Relaxed structures from a DFT study of an O vacancy in amorphous In-Zn oxide (In:Zn = 2:1)

They can include metastable forms and reference structures, such as a clean host or a free molecule. Learned potentials proposed many of the starting structures, and made any amorphous part.

A periodic cell (In48O95Zn24), relaxed in r2SCAN:
167
Lattice="13.0018 0 0 0 13.0018 0 0 0 13.0018" pbc="T T T"
O 4.4 11.33 0.011
O 3.945 4.038 0.07
O 6.772 5.259 0.098
In 8.807 4.736 0.255
O 4.574 7.452 0.318
Zn 2.674 2.743 0.677
Zn 12.558 3.884 0.709
O 7.743 2.862 0.922
O 2.185 6.213 1.045
In 5.682 3.429 1.127
O 9.73 12.23 1.247
O 4.354 1.673 1.325
Zn 5.921 6.459 1.34
Zn 0.28 6.684 1.296
In 2.879 8.264 1.464
O 10.983 3.104 1.647
Zn 10.092 10.37 1.71
O 12.159 10.555 1.721
O 0.055 0.8 1.824
In 10.77 1.067 1.803
In 7.687 12.528 1.822
O 4.718 9.549 1.967
Zn 4.528 11.453 2.097
O 12.827 5.11 2.209
O 9.303 5.117 2.257
O 4.934 5.03 2.517
O 6.966 7.488 2.549
O 0.897 8.114 2.585
O 2.931 12.373 2.557
O 2.267 3.106 2.662
O 8.727 1.119 2.813
In 2.835 5.212 2.752
Zn 12.638 12.193 2.852
In 8.409 3.205 3.03
O 5.924 12.484 3.019
O 10.216 9.027 3.114
In 3.384 1.335 3.243
Zn 0.6 2.057 3.23
O 3.501 7.34 3.233
O 6.341 2.937 3.257
In 11.189 4.508 3.317
In 12.289 9.2 3.337
O 8.295 11.234 3.434
In 8.705 6.722 3.515
In 5.34 8.321 3.617
O 11.235 0.275 3.778
Zn 6.102 1.244 4.093
O 0.257 10.938 4.167
In 5.793 4.657 4.428
In 2.26 11.679 4.386
O 1.588 0.796 4.476
O 9.915 3.19 4.526
O 12.68 3.26 4.483
O 7.829 4.941 4.482
In 1.885 7.92 4.538
O 2.99 9.737 4.487
In 9.296 12.866 4.483
Zn 9.045 9.747 4.579
O 10.534 6.006 4.728
O 2.293 5.678 4.8
O 4.436 1.686 4.969
In 6.552 11.441 4.952
O 5.512 6.776 5.13
O 8.471 8.032 5.05
O 12.835 8.433 5.243
O 7.345 0.443 5.318
O 5.835 9.447 5.368
In 0.867 4.492 5.683
O 4.559 11.895 5.673
In 11.358 2.213 5.804
Zn 11.415 7.199 6.004
O 8.483 10.999 6.022
In 9.232 4.629 6.062
O 9.914 0.816 6.265
In 12.933 10.497 6.271
O 5.066 4.414 6.351
In 6.961 7.742 6.383
In 3.903 9.995 6.365
In 3.947 6.211 6.454
O 2.782 7.998 6.53
O 1.753 11.66 6.481
Zn 4.498 0.63 6.599
In 1.48 0.829 6.585
O 1.737 2.963 6.653
O 0.006 6.025 6.814
O 10.993 3.906 7.055
O 12.476 0.996 7.242
In 7.989 1.078 7.239
O 8.024 6.018 7.206
In 10.95 12.169 7.284
O 8.082 3.208 7.432
O 10.608 7.73 7.659
O 6.014 0.481 7.884
In 1.209 7.426 7.904
O 0.32 9.307 7.94
O 3.046 1.061 8.021
In 6.407 4.722 7.974
O 7.741 8.789 8.038
Zn 8.193 10.722 7.973
O 2.678 5.542 8.061
O 5.331 6.928 8.158
O 4.64 10.198 8.301
O 9.045 12.474 8.278
In 2.762 3.377 8.393
In 12.068 5.053 8.488
In 8.952 7.01 8.901
Zn 12.539 1.894 9.043
O 4.91 3.489 8.955
Zn 5.482 11.863 8.973
In 11.6 8.938 9.103
O 0.427 3.638 9.218
O 11.375 11.185 9.205
In 9.056 3.548 9.486
O 2.422 8.115 9.538
In 6.195 8.866 9.463
In 5.794 1.738 9.594
O 10.275 5.321 9.553
In 3.753 6.517 9.634
O 12.749 6.821 9.627
O 10.694 2.068 9.709
O 7.518 4.952 9.724
Zn 3.302 9.839 9.71
O 7.017 10.896 9.716
Zn 9.567 0.473 9.807
O 7.863 1.745 9.831
In 2.634 0.62 10.107
In 0.175 11.469 10.136
O 0.492 0.601 10.217
O 2.299 11.373 10.261
O 4.717 0.076 10.381
O 2.752 2.784 10.432
O 10.19 8.074 10.386
O 7.491 7.609 10.61
O 12.932 9.425 10.782
O 4.689 9.03 10.874
O 4.852 5.578 11.012
Zn 1.088 4.024 11.086
O 2.107 5.803 11.149
Zn 4.386 3.667 11.15
Zn 6.735 5.892 11.229
In 1.106 7.654 11.176
In 11.197 6.304 11.323
Zn 7.497 11.507 11.525
O 8.94 12.824 11.463
Zn 11.061 2.682 11.615
O 9.211 3.347 11.718
O 5.755 2.254 11.757
O 12.045 4.415 11.85
In 8.898 8.522 12
In 7.862 1.699 12.093
O 2.57 0.394 12.33
O 0.257 11.674 12.332
In 2.389 11.233 12.432
Zn 10.414 12.085 12.425
In 4.764 0.446 12.604
O 11.302 0.964 12.585
Zn 3.518 5.889 12.587
O 9.556 6.588 12.618
O 7.394 9.878 12.642
In 0.419 0.793 12.667
O 12.55 7.461 12.684
O 10.338 10.025 12.684
O 0.968 2.845 12.8
In 5.383 9.359 12.838
In 12.473 9.668 12.848
O 1.863 9.229 12.874
O 6.816 12.93 12.957

A periodic cell (In48O95Zn24), relaxed in HSE06:
167
Lattice="13.0018 0 0 0 13.0018 0 0 0 13.0018" pbc="T T T"
O 4.385 11.334 0.025
O 3.951 4.036 0.086
O 6.766 5.27 0.078
In 8.778 4.754 0.251
O 4.571 7.464 0.315
Zn 2.656 2.767 0.697
Zn 12.54 3.886 0.709
O 7.7 2.875 0.92
O 2.199 6.211 1.077
In 5.66 3.418 1.158
O 9.722 12.23 1.24
O 4.336 1.668 1.337
Zn 5.913 6.452 1.323
Zn 0.293 6.699 1.306
In 2.888 8.261 1.469
O 10.995 3.083 1.68
Zn 10.135 10.382 1.704
O 12.2 10.54 1.695
O 0.079 0.805 1.816
In 10.784 1.057 1.784
In 7.692 12.534 1.823
O 4.726 9.543 1.97
Zn 4.52 11.449 2.117
O 12.772 5.132 2.192
O 9.282 5.095 2.253
O 4.932 5.024 2.538
O 6.969 7.453 2.548
O 0.921 8.122 2.597
O 2.945 12.372 2.626
O 2.262 3.121 2.677
O 8.731 1.132 2.781
In 2.848 5.221 2.773
Zn 12.656 12.185 2.827
In 8.411 3.198 3.022
O 5.943 12.468 3.015
O 10.268 9.089 3.142
O 3.513 7.362 3.246
In 3.354 1.342 3.255
Zn 0.578 2.064 3.251
O 6.354 2.944 3.274
In 11.179 4.504 3.324
In 12.325 9.218 3.335
O 8.31 11.264 3.449
In 8.687 6.684 3.526
In 5.366 8.3 3.602
O 11.227 0.239 3.716
Zn 6.094 1.232 4.08
O 0.259 10.945 4.17
In 5.805 4.66 4.433
In 2.242 11.692 4.43
In 9.308 12.898 4.445
O 1.576 0.82 4.492
O 9.905 3.196 4.532
O 12.668 3.281 4.517
O 7.829 4.938 4.496
In 1.899 7.927 4.548
O 2.96 9.756 4.544
Zn 9.061 9.759 4.581
O 10.521 5.997 4.727
O 2.286 5.68 4.791
In 6.576 11.446 4.949
O 4.431 1.652 4.958
O 8.471 8.032 5.015
O 5.528 6.777 5.144
O 12.852 8.432 5.233
O 7.365 0.454 5.296
O 5.855 9.436 5.324
In 0.883 4.501 5.695
O 4.609 11.869 5.713
In 11.339 2.261 5.847
Zn 11.428 7.198 5.996
O 8.443 10.981 6.035
In 9.22 4.63 6.07
O 9.929 0.813 6.225
O 5.082 4.421 6.343
In 3.974 9.959 6.346
In 12.926 10.501 6.274
In 6.992 7.737 6.364
In 3.973 6.21 6.472
O 2.8 7.971 6.531
O 1.698 11.717 6.489
Zn 4.503 0.617 6.604
In 1.452 0.855 6.593
O 1.73 2.977 6.674
O 0.012 6.014 6.83
O 10.966 3.939 7.07
O 12.455 1.031 7.247
In 7.998 1.078 7.201
O 8.027 6.016 7.218
In 10.959 12.181 7.274
O 8.089 3.191 7.44
O 10.614 7.743 7.656
O 6.039 0.484 7.885
In 1.218 7.421 7.893
O 0.321 9.282 7.915
O 3.035 1.06 8.011
In 6.406 4.715 7.976
O 7.72 8.773 8.028
Zn 8.183 10.734 7.971
O 2.685 5.516 8.052
O 5.315 6.885 8.175
O 4.649 10.175 8.289
O 9.066 12.505 8.258
In 2.795 3.361 8.381
In 12.055 5.064 8.502
O 4.919 3.461 8.932
In 8.971 7.032 8.886
Zn 5.481 11.856 8.964
Zn 12.524 1.898 9.064
In 11.617 8.938 9.098
O 0.385 3.648 9.233
O 11.408 11.171 9.185
In 9.044 3.554 9.506
O 2.426 8.087 9.536
In 6.209 8.866 9.473
In 5.796 1.726 9.59
O 10.258 5.334 9.558
In 3.734 6.481 9.625
O 12.744 6.822 9.627
O 10.671 2.085 9.722
O 7.489 4.907 9.725
Zn 3.305 9.818 9.69
O 7.028 10.896 9.698
Zn 9.521 0.499 9.811
O 7.846 1.764 9.874
In 2.636 0.618 10.097
In 0.184 11.473 10.133
O 0.505 0.592 10.202
O 2.3 11.359 10.245
O 4.709 0.073 10.366
O 2.75 2.783 10.409
O 10.203 8.081 10.381
O 7.513 7.597 10.581
O 12.95 9.424 10.774
O 4.714 9.068 10.873
O 4.829 5.566 11.007
Zn 1.075 4.025 11.079
Zn 4.378 3.653 11.163
O 2.096 5.809 11.163
Zn 6.716 5.892 11.202
In 1.096 7.648 11.163
In 11.191 6.308 11.329
Zn 7.496 11.503 11.524
O 8.924 12.833 11.471
Zn 11.039 2.685 11.626
O 9.194 3.349 11.748
O 5.725 2.228 11.751
O 12.022 4.425 11.86
In 8.905 8.516 11.985
In 7.829 1.712 12.103
O 2.572 0.377 12.311
O 0.272 11.673 12.315
In 2.395 11.218 12.398
Zn 10.398 12.088 12.421
In 4.752 0.443 12.61
O 11.322 0.96 12.587
Zn 3.512 5.886 12.593
O 9.554 6.593 12.615
O 7.383 9.85 12.605
In 0.431 0.786 12.67
O 12.56 7.468 12.677
O 10.345 10.017 12.678
O 0.959 2.84 12.794
In 5.37 9.371 12.841
In 12.479 9.668 12.825
O 1.885 9.228 12.876
O 6.805 12.935 12.97

A periodic cell (In48O95Zn24), relaxed in r2SCAN:
167
Lattice="13.0018 0 0 0 13.0018 0 0 0 13.0018" pbc="T T T"
O 3.922 4.024 0.102
O 6.752 5.258 0.1
O 6.785 12.924 0.081
In 8.788 4.767 0.269
O 4.604 7.44 0.297
Zn 2.658 2.707 0.694
Zn 12.639 3.896 0.731
O 7.715 2.897 0.958
O 2.193 6.219 1.012
In 5.657 3.44 1.172
Zn 0.285 6.707 1.234
Zn 5.975 6.495 1.348
O 9.743 12.141 1.341
O 4.348 1.668 1.354
In 2.894 8.271 1.407
O 11.058 3.115 1.638
Zn 10.026 10.233 1.686
O 12.091 10.547 1.658
O 0.07 0.75 1.774
In 10.794 1.089 1.8
O 4.707 9.549 1.927
In 7.752 12.479 1.939
Zn 4.539 11.447 2.091
O 9.346 5.154 2.233
O 12.867 5.156 2.206
O 4.955 5.067 2.511
O 0.961 8.142 2.496
O 7.029 7.511 2.569
O 10.296 8.576 2.638
O 2.981 12.384 2.598
O 2.248 3.1 2.671
In 2.846 5.207 2.714
O 8.788 1.161 2.784
Zn 12.6 12.162 2.821
In 8.409 3.272 3.035
O 5.988 12.409 3.066
Zn 0.554 2.004 3.222
O 3.542 7.349 3.187
In 12.253 9.1 3.185
In 3.38 1.351 3.279
O 6.346 2.976 3.298
In 11.207 4.517 3.282
In 8.942 6.986 3.4
In 5.37 8.334 3.57
O 8.516 11.256 3.716
O 11.35 0.436 3.81
Zn 6.128 1.29 4.144
O 0.254 10.858 4.054
In 5.867 4.775 4.409
O 7.892 5.054 4.413
In 2.238 11.68 4.391
O 1.585 0.799 4.472
O 9.908 3.184 4.523
O 12.686 3.271 4.469
In 1.914 7.891 4.465
O 2.955 9.739 4.495
In 9.416 12.994 4.506
O 10.558 6.002 4.67
O 2.33 5.689 4.754
O 4.448 1.646 5.002
In 6.546 11.487 5.004
O 8.756 8.258 5.067
O 12.827 8.33 5.09
O 5.593 6.846 5.156
O 7.425 0.526 5.306
O 5.853 9.451 5.302
Zn 9.295 10.058 5.32
In 0.934 4.473 5.624
O 4.491 11.881 5.685
In 11.354 2.24 5.796
Zn 11.465 7.132 5.938
In 9.225 4.673 6.009
In 12.96 10.308 6.095
O 10.946 10.874 6.121
O 5.083 4.45 6.311
In 7.151 7.848 6.269
In 3.974 9.93 6.319
O 9.966 0.783 6.378
O 8.006 11.053 6.413
In 4.038 6.268 6.488
O 2.801 7.995 6.489
O 1.556 11.679 6.451
Zn 4.497 0.599 6.634
In 1.478 0.84 6.578
O 1.785 2.961 6.634
O 0.056 5.984 6.769
O 10.934 3.92 7.041
O 7.971 6.017 7.136
In 8.014 0.999 7.278
O 12.495 1.082 7.257
O 8.075 3.172 7.467
In 11.075 12.357 7.627
O 10.64 7.321 7.663
In 1.271 7.352 7.845
O 0.185 9.171 7.807
O 6.035 0.427 7.916
In 6.423 4.673 7.935
O 3.039 1.037 8.018
O 2.71 5.556 8.047
O 7.771 8.702 8.11
O 5.277 6.958 8.248
O 4.636 10.175 8.282
Zn 8.079 10.755 8.263
In 2.791 3.397 8.37
In 11.989 5.105 8.425
O 9.131 12.449 8.495
O 4.939 3.453 8.917
In 8.838 6.888 8.95
In 11.631 8.569 9.041
Zn 5.444 11.825 9.011
Zn 12.553 1.989 9.083
O 0.409 3.73 9.186
In 6.113 8.771 9.423
In 9.034 3.548 9.501
O 2.362 8.14 9.488
In 5.779 1.705 9.61
O 10.275 5.274 9.632
O 12.756 6.793 9.648
O 7.549 5.059 9.677
In 3.715 6.535 9.683
Zn 3.253 9.865 9.659
O 10.701 2.115 9.756
O 7.838 1.771 9.898
O 6.926 10.843 9.866
In 0.03 11.545 9.911
Zn 9.533 0.587 9.959
In 2.607 0.629 10.099
O 2.196 11.389 10.149
O 0.476 0.703 10.27
O 10.105 8.043 10.332
O 4.683 0.056 10.392
O 2.742 2.806 10.401
O 12.784 9.487 10.63
O 7.39 7.627 10.698
O 4.595 8.99 10.841
O 4.827 5.515 11.005
Zn 1.072 4.058 11.059
O 2.098 5.852 11.146
Zn 4.356 3.627 11.185
Zn 6.689 5.885 11.245
In 1.101 7.719 11.164
In 11.173 6.275 11.363
O 8.876 12.85 11.564
Zn 11.036 2.731 11.674
O 9.173 3.357 11.749
Zn 7.446 11.519 11.651
O 5.717 2.219 11.776
O 12.063 4.426 11.888
In 8.846 8.532 11.987
In 7.811 1.711 12.178
O 0.191 11.671 12.197
O 2.551 0.375 12.315
In 2.33 11.221 12.309
Zn 10.372 12.101 12.493
In 4.735 0.416 12.641
In 0.387 0.788 12.605
O 11.25 0.968 12.608
Zn 3.53 5.875 12.585
O 9.524 6.612 12.603
O 12.526 7.508 12.633
O 10.275 10.065 12.58
In 12.388 9.717 12.739
O 7.373 9.878 12.737
O 0.982 2.837 12.774
O 1.841 9.208 12.761
In 5.356 9.357 12.78
O 4.335 11.303 12.975

A periodic cell (In48O95Zn24), relaxed in HSE06:
167
Lattice="13.0018 0 0 0 13.0018 0 0 0 13.0018" pbc="T T T"
O 3.924 4.019 0.131
O 6.751 5.277 0.078
O 6.771 12.93 0.09
In 8.765 4.794 0.264
O 4.604 7.454 0.293
Zn 2.639 2.714 0.716
Zn 12.636 3.894 0.729
O 7.668 2.915 0.96
O 2.211 6.219 1.043
In 5.635 3.433 1.214
Zn 0.303 6.721 1.242
Zn 5.977 6.497 1.332
O 9.723 12.12 1.344
O 4.337 1.66 1.375
In 2.908 8.267 1.414
O 12.099 10.511 1.63
O 11.089 3.089 1.674
Zn 10.041 10.207 1.659
O 0.092 0.737 1.758
In 10.802 1.078 1.777
O 4.712 9.55 1.93
In 7.752 12.494 1.938
Zn 4.531 11.447 2.115
O 9.347 5.14 2.222
O 12.832 5.171 2.186
O 4.952 5.069 2.531
O 0.986 8.152 2.502
O 7.041 7.492 2.57
O 10.32 8.567 2.644
O 8.793 1.181 2.746
O 2.238 3.098 2.684
In 2.851 5.202 2.725
O 2.984 12.38 2.659
Zn 12.585 12.133 2.772
In 8.417 3.282 3.025
O 6.006 12.406 3.062
Zn 0.519 1.984 3.243
O 3.566 7.376 3.203
In 12.273 9.09 3.174
In 3.351 1.35 3.296
O 6.369 3.005 3.327
In 11.212 4.51 3.279
In 8.961 6.992 3.392
In 5.4 8.33 3.556
O 11.338 0.396 3.74
O 8.523 11.287 3.735
Zn 6.122 1.305 4.146
O 0.218 10.852 4.051
In 5.894 4.817 4.407
O 7.909 5.088 4.406
In 2.177 11.686 4.411
In 9.422 0.032 4.467
O 1.572 0.812 4.494
O 9.899 3.197 4.527
O 12.672 3.273 4.507
In 1.933 7.884 4.469
O 2.897 9.762 4.561
O 2.277 5.692 4.704
O 10.572 6.002 4.657
O 4.441 1.632 4.994
In 6.564 11.501 4.996
O 8.774 8.268 5.054
O 12.844 8.323 5.076
O 5.62 6.87 5.176
O 7.439 0.541 5.287
O 5.871 9.459 5.261
Zn 9.295 10.086 5.32
In 0.951 4.47 5.632
O 4.536 11.873 5.709
In 11.326 2.295 5.849
Zn 11.503 7.114 5.937
In 9.241 4.72 5.986
In 12.953 10.286 6.096
O 10.956 10.845 6.181
O 9.985 0.778 6.339
O 5.119 4.486 6.304
In 7.19 7.856 6.256
In 4.02 9.927 6.298
O 7.992 11.056 6.417
O 1.48 11.714 6.447
O 2.828 7.965 6.482
Zn 4.501 0.59 6.637
In 1.448 0.859 6.59
In 4.115 6.306 6.556
O 1.792 2.972 6.654
O 0.084 5.967 6.792
O 10.905 3.968 7.049
O 7.97 6.006 7.135
In 8.024 0.98 7.246
O 12.477 1.119 7.268
O 8.094 3.129 7.486
In 11.087 12.372 7.62
O 10.668 7.264 7.672
In 1.301 7.339 7.831
O 0.179 9.119 7.785
O 6.058 0.43 7.92
In 6.477 4.583 7.906
O 3.025 1.023 8.006
O 2.748 5.542 8.051
O 7.768 8.688 8.098
In 2.857 3.384 8.345
O 5.247 7.014 8.297
O 4.629 10.171 8.265
Zn 8.088 10.762 8.26
In 11.964 5.133 8.438
O 9.144 12.483 8.473
O 4.972 3.404 8.867
In 8.835 6.878 8.946
In 11.646 8.538 9.039
Zn 5.441 11.82 9
Zn 12.54 1.999 9.11
O 0.35 3.751 9.204
In 6.116 8.774 9.418
In 9.032 3.546 9.535
O 2.354 8.12 9.49
In 5.785 1.681 9.619
Zn 3.251 9.849 9.637
O 7.54 5.035 9.653
O 10.255 5.278 9.655
In 3.702 6.521 9.699
O 12.742 6.784 9.686
O 10.678 2.12 9.775
O 6.932 10.843 9.848
In 0.035 11.552 9.902
Zn 9.493 0.597 9.966
O 7.82 1.796 9.96
In 2.607 0.63 10.092
O 2.193 11.381 10.139
O 0.487 0.703 10.274
O 10.099 8.053 10.306
O 4.672 0.05 10.38
O 2.75 2.809 10.361
O 12.784 9.491 10.613
O 7.399 7.61 10.662
O 4.613 9.026 10.838
Zn 1.055 4.069 11.043
O 4.807 5.484 10.998
Zn 4.337 3.604 11.215
O 2.095 5.868 11.167
Zn 6.668 5.876 11.21
In 1.098 7.725 11.167
In 11.175 6.277 11.37
Zn 7.438 11.515 11.649
O 8.856 12.858 11.577
Zn 11.019 2.733 11.689
O 5.682 2.192 11.774
O 9.16 3.36 11.788
O 12.042 4.433 11.906
In 8.838 8.523 11.953
In 7.778 1.724 12.195
O 0.201 11.662 12.184
O 2.552 0.363 12.299
In 2.33 11.21 12.282
Zn 10.345 12.1 12.497
In 0.395 0.78 12.599
O 11.259 0.959 12.616
Zn 3.531 5.87 12.598
O 9.524 6.624 12.591
O 12.533 7.522 12.632
O 10.266 10.053 12.562
In 4.72 0.413 12.651
In 12.374 9.718 12.705
O 7.355 9.85 12.696
O 0.979 2.829 12.759
O 1.873 9.2 12.752
In 5.336 9.374 12.778
O 4.316 11.31 12.989
